Relaxed point defects in ZnO (Pm-3n)

Each is one defect in a periodic cell, named by the atoms that it adds and removes. Nearby atoms may have rearranged, and its site needn't be the most stable one. Unless it was free, the lattice is the bulk crystal's, which may come from another functional.

One Zn vacancy (O24Zn23, charge -1, atomic moments summing to 0.9 μB), relaxed in r2SCAN:
47
Lattice="5.5801 -5.5801 -5.5801 5.5801 5.5801 -5.5801 5.5801 -5.5801 5.5801" pbc="T T T"
O 10.933 -1.512 -8.367
Zn 9.831 -0.004 -8.369
Zn 11.151 -2.765 -6.974
O 8.351 -0.002 -6.976
Zn 13.957 -4.198 -5.557
O 6.97 -2.786 -5.598
O 9.76 -2.787 -5.553
O 12.553 -2.802 -5.572
Zn 8.378 -1.395 -5.61
Zn 8.381 1.383 -5.603
O 6.978 2.778 -5.588
Zn 8.358 -4.178 -5.549
O 8.612 -5.585 -4.306
O 13.933 -5.584 -4.185
Zn 5.575 -2.827 -4.189
Zn 11.154 -2.821 -4.18
O 8.394 -0.007 -4.193
Zn 5.581 2.821 -4.182
O 11.169 -6.969 -2.794
Zn 9.714 -5.579 -2.793
Zn 12.562 -5.584 -2.791
O 11.174 -4.193 -2.789
O 5.354 -4.076 -2.791
O 5.607 -1.38 -2.793
O 11.16 -1.408 -2.787
Zn 4.203 -0.005 -2.793
Zn 7.001 -0.007 -2.791
Zn 9.771 -0.007 -2.79
O 5.608 1.369 -2.791
Zn 11.147 -8.343 -1.406
Zn 5.579 -2.826 -1.397
Zn 11.156 -2.823 -1.395
O 2.768 -0.003 -1.412
O 8.392 -0.009 -1.389
O 8.616 -5.582 -1.275
O 9.76 -8.386 -0.026
Zn 8.362 -6.991 -0.033
Zn 8.368 -4.18 -0.027
O 4.184 -2.802 0.02
O 6.976 -2.789 0.009
O 9.765 -2.786 -0.018
Zn 2.787 -1.409 0.025
Zn 8.38 -1.396 0.028
O 8.347 -5.586 1.411
Zn 5.575 -2.763 1.397
Zn 6.954 -5.581 2.79
O 5.575 -4.18 2.785

One interstitial O atom (O25Zn24, charge -1, atomic moments summing to 0.8 μB), loosely relaxed in r2SCAN:
49
Lattice="5.5801 -5.5801 -5.5801 5.5801 5.5801 -5.5801 5.5801 -5.5801 5.5801" pbc="T T T"
O 11.167 -1.395 -8.357
Zn 9.778 0.01 -8.365
Zn 11.165 -2.825 -6.982
O 8.416 0.009 -6.94
Zn 8.317 -4.193 -5.563
Zn 14.011 -4.197 -5.563
O 9.772 -2.835 -5.596
O 12.556 -2.836 -5.594
O 7.01 -2.733 -5.562
O 6.986 2.767 -5.579
Zn 8.429 -1.387 -5.529
Zn 8.424 1.391 -5.518
Zn 11.163 -2.889 -4.202
Zn 5.583 -2.785 -4.224
Zn 5.581 2.825 -4.201
O 8.389 -5.597 -4.15
O 13.944 -5.601 -4.15
O 8.444 0.001 -4.133
O 11.161 -1.495 -2.854
Zn 6.976 -5.566 -2.785
O 11.165 -4.251 -2.758
O 5.584 -4.172 -2.808
O 5.58 -1.385 -2.835
Zn 4.184 0.005 -2.832
Zn 6.977 0.005 -2.836
O 5.581 1.403 -2.838
O 11.167 -7.038 -2.689
Zn 9.766 -5.639 -2.711
Zn 12.567 -5.637 -2.713
Zn 9.819 -0.034 -2.585
Zn 11.162 -8.648 -1.38
O 8.335 -5.571 -1.358
Zn 5.578 -2.759 -1.432
Zn 11.162 -2.794 -1.402
O 2.899 -0.001 -1.37
O 8.258 -0.003 -1.37
O 9.735 -8.314 0.021
O 6.972 -2.751 -0.039
O 9.756 -2.812 0.001
O 4.188 -2.748 -0.037
Zn 2.76 -1.385 0
Zn 8.399 -1.387 -0.001
Zn 8.319 -6.967 0.054
Zn 8.319 -4.188 0.063
O 8.3 -5.578 1.448
Zn 5.581 -2.666 1.357
O 5.58 -4.21 2.504
Zn 6.921 -5.614 2.993
O 5.575 -5.109 4.669

One interstitial Zn atom (O24Zn25, charge +2), loosely relaxed in r2SCAN:
49
Lattice="5.5801 -5.5801 -5.5801 5.5801 5.5801 -5.5801 5.5801 -5.5801 5.5801" pbc="T T T"
O 11.184 -1.342 -8.451
Zn 9.666 0.043 -8.446
Zn 11.153 -2.783 -7.012
O 8.324 0.082 -7.012
O 9.74 -2.743 -5.658
Zn 13.914 -4.178 -5.621
Zn 8.331 -4.111 -5.64
O 12.531 -2.766 -5.635
O 6.962 -2.733 -5.603
Zn 8.358 -1.328 -5.623
Zn 8.326 1.436 -5.582
O 6.92 2.901 -5.538
Zn 6.916 -6.835 -4.253
O 8.357 -5.627 -4.305
Zn 5.26 2.405 -4.278
O 13.874 -5.582 -4.229
Zn 5.577 -2.75 -4.232
Zn 11.122 -2.773 -4.246
O 8.347 0.052 -4.211
Zn 9.723 -5.564 -2.853
O 11.158 -1.366 -2.855
Zn 4.172 -0.022 -2.884
O 11.105 -6.949 -2.817
Zn 12.489 -5.543 -2.813
O 11.087 -4.152 -2.827
O 5.47 -4.136 -2.802
O 5.563 -1.377 -2.82
Zn 6.993 -0.031 -2.804
Zn 9.76 0.037 -2.826
O 5.574 1.374 -2.78
Zn 6.805 -5.29 -2.252
Zn 11.13 -2.731 -1.472
O 2.783 0.111 -1.492
Zn 11.128 -8.337 -1.41
O 8.392 -5.594 -1.397
Zn 5.595 -2.717 -1.424
O 8.369 0.007 -1.429
Zn 3.214 -1.308 -0.374
O 9.706 -2.777 -0.11
O 9.749 -8.386 -0.004
Zn 8.376 -7.009 0.023
Zn 8.329 -4.175 -0.005
O 4.203 -2.826 -0.027
O 6.952 -2.799 -0.04
Zn 8.301 -1.366 -0.047
O 8.362 -5.564 1.346
Zn 5.608 -2.767 1.398
Zn 6.936 -5.54 2.708
O 5.571 -4.15 2.772

O in place of one Zn atom (O25Zn23, charge +2), loosely relaxed in r2SCAN:
48
Lattice="5.5801 -5.5801 -5.5801 5.5801 5.5801 -5.5801 5.5801 -5.5801 5.5801" pbc="T T T"
O 11.172 -1.183 -8.372
Zn 9.542 -0.004 -8.378
O 8.252 -0.004 -6.973
Zn 11.25 -2.788 -6.933
Zn 8.444 -4.167 -5.62
Zn 13.925 -4.195 -5.588
O 7.006 -2.838 -5.623
O 9.798 -2.719 -5.635
Zn 8.345 -1.389 -5.583
Zn 8.35 1.38 -5.577
O 7.014 2.83 -5.606
O 12.588 -2.741 -5.534
O 8.724 -5.582 -4.391
O 13.827 -5.582 -4.2
Zn 5.665 -2.798 -4.222
Zn 11.132 -2.778 -4.167
O 8.34 -0.006 -4.191
Zn 5.669 2.813 -4.213
O 11.102 -7.011 -2.808
O 6.491 -5.578 -2.833
Zn 9.682 -5.586 -2.798
Zn 12.427 -5.586 -2.795
O 5.587 -4.396 -2.803
O 11.104 -4.158 -2.781
O 5.597 -1.471 -2.794
O 11.142 -1.382 -2.78
Zn 4.223 0.003 -2.794
Zn 6.966 0.004 -2.802
Zn 9.739 -0.004 -2.791
O 5.598 1.476 -2.788
Zn 11.133 -8.382 -1.41
Zn 5.675 -2.803 -1.369
Zn 11.138 -2.776 -1.389
O 2.807 -0.002 -1.444
O 8.331 0.005 -1.402
O 8.75 -5.583 -1.191
O 4.22 -2.868 -0.072
Zn 8.446 -6.991 0.034
Zn 8.452 -4.169 0.036
O 7.015 -2.837 0.022
Zn 2.872 -1.417 -0.046
Zn 8.345 -1.384 -0.015
O 9.795 -8.445 0.054
O 9.794 -2.712 0.07
O 8.382 -5.579 1.44
Zn 5.565 -2.819 1.389
Zn 6.95 -5.582 2.791
O 5.56 -4.203 2.786

O in place of one Zn atom (O25Zn23, charge -4), loosely relaxed in r2SCAN:
48
Lattice="5.5801 -5.5801 -5.5801 5.5801 5.5801 -5.5801 5.5801 -5.5801 5.5801" pbc="T T T"
O 11.033 -1.456 -8.472
Zn 9.885 0 -8.366
Zn 11.184 -2.733 -7.048
O 8.375 -0.221 -6.915
O 12.621 -2.757 -5.669
Zn 8.387 1.273 -5.67
O 9.818 -2.856 -5.586
O 6.961 2.669 -5.628
Zn 14.032 -4.172 -5.458
O 7.009 -2.94 -5.548
Zn 8.354 -1.532 -5.472
Zn 8.406 -4.304 -5.393
O 8.824 -5.793 -4.318
Zn 11.264 -2.854 -4.254
Zn 5.422 2.792 -4.296
O 13.956 -5.676 -4.224
O 8.308 -0.058 -4.162
Zn 5.788 -2.961 -3.94
O 11.342 -4.255 -2.89
O 5.489 1.427 -2.858
Zn 9.876 -5.719 -2.804
Zn 12.667 -5.696 -2.784
O 11.062 -1.479 -2.844
Zn 4.049 -0.002 -2.829
Zn 6.888 0.02 -2.769
O 11.327 -7.114 -2.749
O 4.406 -3.74 -2.74
O 5.488 -1.27 -2.718
Zn 9.673 -0.102 -2.745
O 7.284 -3.377 -2.609
Zn 11.183 -2.918 -1.476
Zn 5.597 -2.846 -1.436
O 8.29 0.067 -1.376
Zn 11.179 -8.424 -1.311
O 2.668 -0.049 -1.341
O 9.152 -5.595 -1.097
Zn 8.183 -3.985 -1.04
O 9.741 -2.709 -0.212
Zn 2.833 -1.54 -0.03
Zn 8.281 -1.426 -0.043
O 9.848 -8.427 0.064
Zn 8.536 -6.939 0.1
O 4.19 -2.967 0.105
O 6.948 -2.817 0.09
Zn 5.598 -2.918 1.446
O 8.184 -5.683 1.49
Zn 6.871 -5.652 2.848
O 5.464 -4.271 2.886

O in place of one Zn atom (O25Zn23, charge +1, atomic moments summing to 1 μB), loosely relaxed in r2SCAN:
48
Lattice="5.5801 -5.5801 -5.5801 5.5801 5.5801 -5.5801 5.5801 -5.5801 5.5801" pbc="T T T"
O 11.149 -1.19 -8.371
Zn 9.528 -0.002 -8.373
O 8.242 -0.003 -6.968
Zn 11.244 -2.779 -6.939
Zn 8.444 -4.166 -5.618
Zn 13.922 -4.193 -5.591
O 7.002 -2.838 -5.612
O 9.794 -2.71 -5.645
O 12.587 -2.743 -5.552
Zn 8.338 -1.391 -5.577
Zn 8.341 1.384 -5.574
O 7.007 2.833 -5.602
O 8.719 -5.582 -4.38
O 13.825 -5.581 -4.201
Zn 5.66 -2.809 -4.22
Zn 11.134 -2.77 -4.181
O 8.348 -0.004 -4.187
Zn 5.661 2.816 -4.215
O 11.111 -7.017 -2.802
O 6.475 -5.579 -2.82
Zn 9.7 -5.583 -2.796
Zn 12.425 -5.582 -2.796
O 5.566 -4.391 -2.796
O 11.111 -4.147 -2.79
O 5.608 -1.473 -2.792
O 11.156 -1.38 -2.787
Zn 4.236 0 -2.792
Zn 6.976 0.001 -2.8
Zn 9.752 -0.005 -2.791
O 5.608 1.474 -2.791
Zn 11.132 -8.388 -1.405
Zn 5.666 -2.812 -1.367
Zn 11.138 -2.773 -1.393
O 2.824 -0.002 -1.441
O 8.34 0.002 -1.403
O 8.724 -5.581 -1.206
O 4.216 -2.876 -0.072
Zn 8.446 -6.994 0.033
Zn 8.45 -4.167 0.034
O 7.01 -2.836 0.017
Zn 2.87 -1.418 -0.039
Zn 8.342 -1.387 -0.016
O 9.794 -8.451 0.061
O 9.794 -2.708 0.067
O 8.405 -5.58 1.438
Zn 5.564 -2.819 1.388
Zn 6.968 -5.582 2.788
O 5.574 -4.206 2.786

O in place of one Zn atom (O25Zn23, charge -1, atomic moments summing to 0.9 μB), loosely relaxed in r2SCAN:
48
Lattice="5.5801 -5.5801 -5.5801 5.5801 5.5801 -5.5801 5.5801 -5.5801 5.5801" pbc="T T T"
O 12.065 -1.37 -8.724
Zn 9.752 0.236 -8.351
O 10.751 -1.448 -8.127
O 8.335 0.001 -6.982
Zn 11.119 -2.973 -6.893
O 7.04 2.782 -5.682
Zn 13.955 -4.154 -5.575
O 6.964 -2.79 -5.607
O 12.535 -2.79 -5.561
Zn 8.349 -1.393 -5.61
Zn 8.418 1.379 -5.6
Zn 8.328 -4.197 -5.532
O 9.734 -2.767 -5.542
O 8.873 -5.607 -4.423
O 13.94 -5.52 -4.171
Zn 5.566 -2.79 -4.202
Zn 11.123 -2.795 -4.164
O 8.355 0.001 -4.189
Zn 5.736 2.693 -4.236
O 11.187 -6.974 -2.789
Zn 9.711 -5.577 -2.771
Zn 12.526 -5.564 -2.793
O 11.171 -4.159 -2.77
O 5.512 -4.083 -2.818
O 5.58 -1.363 -2.789
O 11.117 -1.373 -2.793
Zn 4.16 -0.021 -2.803
Zn 6.987 -0.038 -2.773
Zn 9.746 0.034 -2.795
O 5.595 1.383 -2.808
Zn 11.139 -8.346 -1.41
Zn 5.664 -2.827 -1.408
Zn 11.138 -2.772 -1.405
O 2.739 0.013 -1.445
O 8.376 0.008 -1.376
O 8.578 -5.531 -1.291
Zn 8.329 -6.954 -0.07
O 9.749 -8.348 -0.026
Zn 8.396 -4.151 -0.003
O 4.241 -2.856 -0.026
O 7.027 -2.736 0.022
Zn 2.871 -1.411 -0.042
O 9.827 -2.747 0.072
Zn 8.43 -1.359 0.067
O 8.339 -5.574 1.396
Zn 5.588 -2.748 1.385
Zn 6.941 -5.57 2.767
O 5.558 -4.168 2.772

O in place of one Zn atom (O25Zn23, charge -3, atomic moments summing to 0.9 μB), loosely relaxed in r2SCAN:
48
Lattice="5.5801 -5.5801 -5.5801 5.5801 5.5801 -5.5801 5.5801 -5.5801 5.5801" pbc="T T T"
O 11.03 -1.489 -8.48
Zn 9.813 -0.099 -8.36
Zn 11.219 -2.754 -7.065
O 8.325 -0.163 -6.94
Zn 8.392 1.304 -5.659
O 6.971 2.697 -5.681
Zn 8.434 -4.283 -5.574
O 9.81 -2.828 -5.643
O 12.613 -2.774 -5.647
Zn 13.994 -4.205 -5.501
O 7.01 -2.914 -5.524
Zn 8.367 -1.499 -5.522
O 8.711 -5.726 -4.398
Zn 11.209 -2.832 -4.267
Zn 5.503 2.769 -4.293
O 13.925 -5.648 -4.187
O 8.359 -0.053 -4.178
Zn 5.814 -2.98 -3.957
Zn 9.75 -5.656 -2.875
O 11.242 -4.227 -2.907
O 11.119 -1.433 -2.863
Zn 4.123 0.006 -2.923
O 5.581 1.383 -2.867
Zn 12.574 -5.656 -2.783
O 5.519 -1.342 -2.76
Zn 6.934 -0.054 -2.782
O 11.227 -7.056 -2.715
O 4.663 -3.871 -2.668
Zn 9.707 -0.071 -2.744
O 7.264 -3.492 -2.39
Zn 11.136 -2.882 -1.494
O 2.737 -0.048 -1.478
Zn 5.662 -2.874 -1.351
O 8.317 -0.002 -1.367
Zn 11.135 -8.362 -1.274
O 9.04 -5.696 -1.168
Zn 8.185 -4.141 -0.576
O 9.734 -2.774 -0.158
Zn 2.827 -1.494 -0.114
Zn 8.323 -1.441 0.01
O 9.835 -8.471 0.141
Zn 8.527 -6.989 0.111
O 4.203 -2.916 0.06
O 6.933 -2.789 0.199
O 8.23 -5.508 1.355
Zn 5.512 -2.854 1.503
Zn 6.911 -5.569 2.745
O 5.477 -4.229 2.921

Zn in place of one O atom (O23Zn25, charge +4), loosely relaxed in r2SCAN:
48
Lattice="5.5801 -5.5801 -5.5801 5.5801 5.5801 -5.5801 5.5801 -5.5801 5.5801" pbc="T T T"
Zn 9.749 0.034 -8.366
O 11.168 -1.322 -8.298
Zn 11.229 -2.748 -6.96
O 8.342 0.009 -6.948
Zn 8.732 -4.303 -5.597
Zn 13.849 -4.171 -5.56
Zn 8.303 1.42 -5.591
O 6.967 2.932 -5.56
O 9.769 -2.769 -5.493
O 12.549 -2.721 -5.537
Zn 8.758 -1.209 -5.544
O 13.946 -5.518 -4.161
O 8.375 0.047 -4.159
O 8.348 -5.478 -4.135
Zn 11.277 -2.706 -4.095
Zn 5.536 2.884 -4.101
Zn 5.153 -2.715 -4
O 11.103 -6.917 -2.821
Zn 12.575 -5.613 -2.791
O 11.197 -4.167 -2.807
O 5.536 -4.112 -2.769
O 5.513 -1.322 -2.752
Zn 6.944 0.045 -2.786
Zn 4.163 0.096 -2.803
O 5.559 1.454 -2.755
Zn 6.924 -5.475 -2.71
Zn 9.758 -5.491 -2.728
O 11.246 -1.309 -2.681
Zn 9.728 0.007 -2.714
Zn 10.716 -8.259 -1.54
O 8.37 -5.505 -1.395
Zn 5.615 -2.723 -1.373
O 2.657 0.128 -1.447
O 8.328 0.056 -1.381
Zn 10.827 -3.125 -1.324
Zn 1.383 -1.256 -1.275
O 9.741 -8.315 0.015
Zn 8.29 -6.899 -0.042
Zn 8.34 -4.11 -0.03
O 4.195 -2.853 0.029
O 6.983 -2.727 -0.001
Zn 8.337 -1.31 0.021
O 9.733 -2.721 0.104
Zn 3.086 -1.503 0.598
O 8.41 -5.523 1.35
Zn 5.648 -2.717 1.366
Zn 6.948 -5.132 2.423
O 5.457 -4.089 2.791

Zn in place of one O atom (O23Zn25, charge +1, atomic moments summing to 0.5 μB), relaxed in r2SCAN:
48
Lattice="5.5801 -5.5801 -5.5801 5.5801 5.5801 -5.5801 5.5801 -5.5801 5.5801" pbc="T T T"
O 11.162 -1.369 -8.36
Zn 9.763 0.019 -8.385
Zn 11.174 -2.786 -6.995
O 8.377 -0.004 -6.968
Zn 5.868 -5.264 -5.564
Zn 8.39 -4.179 -5.583
Zn 13.927 -4.147 -5.58
O 9.723 -2.798 -5.581
O 12.533 -2.759 -5.582
Zn 8.461 -1.355 -5.582
Zn 8.386 1.412 -5.577
O 6.995 2.809 -5.581
O 8.389 -5.56 -4.182
O 13.943 -5.529 -4.184
Zn 5.542 -2.783 -4.194
Zn 11.175 -2.786 -4.167
O 8.383 -0.009 -4.19
Zn 5.582 2.82 -4.195
Zn 6.987 -5.557 -2.769
Zn 9.78 -5.571 -2.756
Zn 12.558 -5.545 -2.78
O 5.588 -4.155 -2.798
O 11.156 -4.165 -2.779
O 5.601 -1.388 -2.841
O 11.165 -1.369 -2.802
Zn 4.196 0.013 -2.826
Zn 6.978 0.032 -2.802
Zn 9.767 0.018 -2.772
O 5.577 1.413 -2.803
O 11.187 -6.97 -2.729
Zn 11.144 -8.372 -1.376
O 8.368 -5.547 -1.393
Zn 5.602 -2.754 -1.395
Zn 11.163 -2.757 -1.386
O 2.809 0.019 -1.401
O 8.362 0.051 -1.397
O 9.767 -8.302 -0.001
Zn 8.325 -6.927 -0.005
Zn 8.365 -4.146 -0.001
O 4.212 -2.783 0.003
O 9.764 -2.759 -0.001
O 6.982 -2.741 0.001
Zn 2.831 -1.395 -0.002
Zn 8.381 -1.357 -0.001
O 8.37 -5.549 1.387
Zn 5.603 -2.751 1.401
Zn 6.99 -5.56 2.765
O 5.59 -4.157 2.799

One O vacancy (O53Zn54, charge +2), relaxed in r2SCAN:
107
Lattice="0 -5.5801 -11.1602 -11.1602 0 5.5801 -5.5801 11.1602 0" pbc="T T T"
O -2.789 -0.014 -9.761
Zn -5.599 2.791 -9.765
O -8.363 5.582 -9.76
O -5.579 -4.189 -8.366
O -5.584 -1.388 -8.362
Zn -6.969 0.025 -8.432
Zn -4.183 0.023 -8.355
O -5.58 1.4 -8.373
O -5.566 4.183 -8.365
Zn -9.765 5.556 -8.363
O -5.598 6.973 -8.354
Zn -6.982 5.519 -8.35
Zn -5.454 -2.791 -7.01
O -8.352 0.012 -6.979
O -2.786 0.008 -6.975
Zn -11.182 2.801 -6.977
Zn -5.583 2.783 -6.967
O -13.93 5.572 -6.979
O -8.373 5.584 -6.975
Zn -7.951 -4.369 -5.575
O -6.968 -2.793 -5.583
O -4.164 -2.789 -5.58
O -1.377 -2.786 -5.572
Zn -2.747 -1.386 -5.59
Zn -7.949 -1.215 -5.583
Zn -13.953 1.385 -5.586
Zn -8.414 1.444 -5.581
Zn -2.799 1.4 -5.577
O -12.572 2.789 -5.582
O -9.789 2.821 -5.585
O -6.986 2.792 -5.579
O -4.193 2.789 -5.575
Zn -13.996 4.142 -5.583
Zn -8.371 4.197 -5.568
Zn -8.321 6.968 -5.577
O -8.352 0.011 -4.185
O -2.789 -0.008 -4.191
Zn -11.177 2.811 -4.19
Zn -5.587 2.799 -4.183
O -13.938 5.566 -4.18
O -8.372 5.59 -4.183
Zn -5.567 8.36 -4.163
Zn -5.457 -2.79 -4.149
Zn -11.583 -2.793 -4
O -11.177 -1.392 -2.778
O -5.58 -1.39 -2.798
Zn -1.4 -0.06 -2.811
Zn -9.762 0.008 -2.786
Zn -4.182 0.017 -2.808
Zn -12.56 0.062 -2.781
O -11.142 1.394 -2.811
O -5.579 1.399 -2.785
O -11.168 4.186 -2.786
O -5.58 4.187 -2.785
Zn -15.348 5.571 -2.778
Zn -9.765 5.566 -2.795
Zn -6.977 5.575 -2.789
Zn -4.187 5.576 -2.804
O -11.171 6.97 -2.801
O -5.58 6.966 -2.787
Zn -6.963 0.015 -2.736
Zn -12.553 5.563 -2.724
O -8.382 -0.012 -1.396
O -2.783 0.006 -1.403
Zn -11.17 2.786 -1.41
Zn -5.612 2.799 -1.403
O -13.972 5.584 -1.388
O -8.375 5.582 -1.401
Zn -5.602 8.343 -1.39
Zn -11.17 8.367 -1.393
Zn -11.113 -2.787 -1.348
Zn -8.353 -1.397 0.014
Zn -8.383 1.394 -0.015
Zn -2.908 1.352 -0.002
O -12.558 2.789 -0.008
O -9.76 2.793 -0.031
O -6.984 2.783 -0.003
O -4.2 2.786 0.01
O -1.396 2.781 -0.001
Zn -13.962 4.18 0.009
Zn -8.371 4.189 -0.024
Zn -2.905 4.214 -0.001
Zn -13.945 6.975 0.017
Zn -8.388 6.976 -0.016
O -4.203 8.341 0.003
O -15.329 8.376 0.031
O -12.551 8.366 0.008
O -9.769 8.38 -0.012
O -6.986 8.362 0.005
Zn -8.367 9.758 -0.002
Zn -11.134 2.794 1.345
O -8.386 0.012 1.395
Zn -5.626 2.794 1.4
O -13.949 5.577 1.396
O -8.387 5.575 1.389
Zn -11.146 8.368 1.391
Zn -6.966 -0.012 2.73
Zn -9.765 -0.009 2.784
O -11.177 1.392 2.772
O -11.172 4.187 2.78
Zn -12.559 5.634 2.77
Zn -9.762 5.591 2.778
O -11.144 6.976 2.794
O -16.723 9.763 2.81
O -11.165 9.764 2.782
Zn -11.576 2.787 4.002
O -13.939 5.562 4.179

One Zn vacancy (O54Zn53, charge -2), relaxed in r2SCAN:
107
Lattice="0 -5.5801 -11.1602 -11.1602 0 5.5801 -5.5801 11.1602 0" pbc="T T T"
O -4.179 2.777 -11.155
O -2.766 -0.037 -9.754
Zn -5.581 2.813 -9.753
O -5.584 -4.203 -8.373
O -0.292 -4.04 -8.376
O -5.581 -1.417 -8.375
Zn -6.95 0.021 -8.37
Zn -4.16 -0.034 -8.365
O -5.524 1.346 -8.362
O -5.875 4.029 -8.357
Zn -9.753 5.569 -8.365
Zn -6.913 5.575 -8.363
Zn -5.579 -2.807 -6.981
O -8.372 0.026 -6.991
O -2.767 -0.022 -6.968
Zn -11.168 2.771 -6.981
Zn -5.591 2.804 -6.965
O -8.398 5.579 -6.962
Zn -8.371 -4.176 -5.554
O -9.761 -2.764 -5.599
O -4.185 -2.793 -5.588
O -6.974 -2.738 -5.603
Zn -8.375 -1.37 -5.592
Zn -2.782 -1.407 -5.567
Zn -13.958 1.375 -5.553
Zn -8.378 1.41 -5.581
Zn -2.812 1.383 -5.584
O -12.554 2.739 -5.598
O -9.772 2.796 -5.591
O -4.188 2.784 -5.562
Zn -13.939 4.186 -5.554
Zn -8.356 4.182 -5.6
Zn -8.354 6.976 -5.601
O -1.391 -2.783 -5.534
O -6.976 2.776 -5.518
O -13.691 5.587 -4.33
Zn -11.15 -2.815 -4.186
Zn -5.595 -2.812 -4.199
O -8.359 0.015 -4.192
O -2.806 -0.008 -4.178
Zn -11.178 2.823 -4.192
Zn -5.565 2.795 -4.161
O -8.368 5.58 -4.188
Zn -5.558 8.362 -4.18
O -11.102 -1.356 -2.79
O -5.589 -1.402 -2.791
Zn -12.524 -0.021 -2.782
Zn -9.757 0.04 -2.797
Zn -6.965 -0.004 -2.8
Zn -4.185 -0.028 -2.77
Zn -1.401 -0.013 -2.791
O -11.168 1.421 -2.794
O -5.562 1.389 -2.771
O -11.144 4.186 -2.795
O -5.598 4.182 -2.756
Zn -12.634 5.583 -2.798
Zn -9.785 5.582 -2.807
Zn -6.991 5.582 -2.793
Zn -4.2 5.576 -2.766
O -11.139 6.988 -2.802
O -5.59 6.97 -2.783
Zn -11.16 -2.818 -1.401
O -8.356 0.041 -1.408
O -2.779 -0.014 -1.39
Zn -11.193 2.823 -1.4
Zn -5.569 2.78 -1.376
O -8.382 5.57 -1.399
Zn -11.18 8.338 -1.398
Zn -5.554 8.37 -1.395
O -13.655 5.595 -1.241
Zn -8.377 -1.365 -0.019
Zn -8.385 1.417 0
Zn -2.761 1.378 0.03
O -12.564 2.744 0.008
O -9.774 2.81 0
O -6.973 2.796 0.009
O -4.174 2.777 0.011
Zn -13.954 4.193 -0.033
Zn -8.372 4.19 0.002
Zn -2.764 4.166 -0.004
Zn -13.936 6.989 -0.016
Zn -8.372 6.973 -0.02
O -6.97 8.342 -0.043
O -15.338 8.393 0.004
O -12.549 8.434 0.015
O -9.767 8.365 -0.001
Zn -8.345 9.749 0.026
O -8.369 0.021 1.378
Zn -11.183 2.798 1.386
Zn -5.567 2.772 1.4
O -13.996 5.582 1.437
O -8.354 5.586 1.393
Zn -11.156 8.394 1.395
O -8.402 11.143 1.388
O -11.158 -1.394 2.788
Zn -9.771 0.009 2.772
Zn -6.99 -0.007 2.813
O -11.176 1.393 2.767
O -11.154 4.194 2.779
Zn -12.574 5.576 2.772
Zn -9.761 5.593 2.771
O -11.167 6.97 2.768
O -11.168 9.764 2.806
O -8.408 0.004 4.147
Zn -11.14 2.783 4.165
O -13.95 5.572 4.204
O -12.546 2.782 5.528

One interstitial O atom (O55Zn54, charge -2), relaxed in r2SCAN:
109
Lattice="0 -5.5801 -11.1602 -11.1602 0 5.5801 -5.5801 11.1602 0" pbc="T T T"
O -4.19 2.77 -11.148
Zn -5.574 2.831 -9.757
O -8.372 5.563 -9.756
O -2.813 0.006 -9.738
O -5.554 -4.196 -8.352
Zn -6.957 0.007 -8.37
O -5.566 1.402 -8.363
Zn -9.757 5.556 -8.378
Zn -6.958 5.588 -8.42
O -5.571 -1.401 -8.346
Zn -4.175 -0.002 -8.311
O -5.564 4.186 -8.329
O -8.329 0.019 -6.96
Zn -11.186 2.764 -6.985
Zn -5.554 2.78 -6.952
O -8.351 5.573 -6.985
Zn -5.596 -2.806 -6.949
O -2.766 0.005 -6.933
O -13.799 5.573 -6.946
Zn -8.496 -4.193 -5.593
O -6.983 -2.818 -5.564
O -4.183 -2.779 -5.552
O -1.398 -2.819 -5.62
O -12.572 -2.713 -5.579
O -9.745 -2.702 -5.579
Zn -8.342 -1.384 -5.561
Zn -13.965 1.388 -5.563
Zn -8.375 1.403 -5.561
O -12.572 2.78 -5.589
O -9.767 2.797 -5.597
O -6.969 2.792 -5.568
Zn -14.003 4.195 -5.589
Zn -8.362 4.186 -5.595
Zn -8.385 6.972 -5.603
Zn -2.754 -1.385 -5.501
Zn -2.698 1.389 -5.484
O -4.177 2.754 -5.542
Zn -11.159 -2.809 -4.241
Zn -5.604 -2.802 -4.172
O -8.366 0.022 -4.163
Zn -11.177 2.789 -4.213
Zn -5.582 2.777 -4.16
O -13.932 5.576 -4.175
O -8.365 5.576 -4.189
Zn -5.586 8.326 -4.211
O -2.741 -0.006 -4.124
O -5.588 9.68 -2.873
O -11.158 -4.177 -2.806
O -11.163 -1.402 -2.802
O -5.619 -1.402 -2.785
Zn -12.561 -0.02 -2.776
Zn -9.772 -0.016 -2.777
Zn -4.196 -0.015 -2.842
O -11.167 1.389 -2.825
O -5.606 1.379 -2.786
O -11.154 4.203 -2.838
O -5.581 4.157 -2.753
Zn -15.345 5.603 -2.834
Zn -12.554 5.594 -2.787
Zn -9.754 5.59 -2.787
Zn -6.967 5.57 -2.785
Zn -4.188 5.573 -2.779
O -5.58 6.947 -2.776
O -11.15 6.98 -2.756
Zn -7.002 0 -2.733
Zn -1.29 0.028 -2.464
Zn -11.15 -2.795 -1.417
O -8.406 -0.004 -1.353
O -2.955 -0.026 -1.362
Zn -5.565 2.738 -1.361
Zn -11.157 2.799 -1.45
O -13.962 5.6 -1.399
O -8.361 5.582 -1.392
Zn -11.157 8.397 -1.368
Zn -5.586 8.446 -1.396
O -12.57 2.864 -0.096
O -9.75 2.85 -0.094
Zn -2.657 1.374 -0.014
O -6.972 2.744 0.039
O -4.173 2.756 0.017
Zn -13.999 4.198 -0.022
Zn -8.319 4.176 -0.009
Zn -2.813 4.187 0.017
Zn -13.928 6.963 0.025
Zn -8.375 6.952 0.032
O -15.34 8.33 -0.024
O -9.759 8.35 0.018
O -6.975 8.326 0.023
O -12.558 8.379 0.028
Zn -8.327 9.755 -0.001
Zn -8.41 -1.392 0.081
Zn -8.446 1.384 0.097
Zn -11.159 2.923 1.316
Zn -5.547 2.77 1.414
O -8.371 5.546 1.417
O -13.939 5.557 1.414
Zn -11.149 8.323 1.413
O -8.424 -0.013 1.457
O -11.164 1.373 2.366
Zn -6.969 -0.009 2.744
Zn -12.539 5.483 2.844
Zn -9.764 5.486 2.85
O -11.154 6.926 2.804
O -11.147 9.742 2.783
O -11.15 4.117 2.867
Zn -9.88 0.022 3.108
Zn -11.155 2.311 4.191
O -13.966 5.582 4.199
O -11.167 0.379 4.788
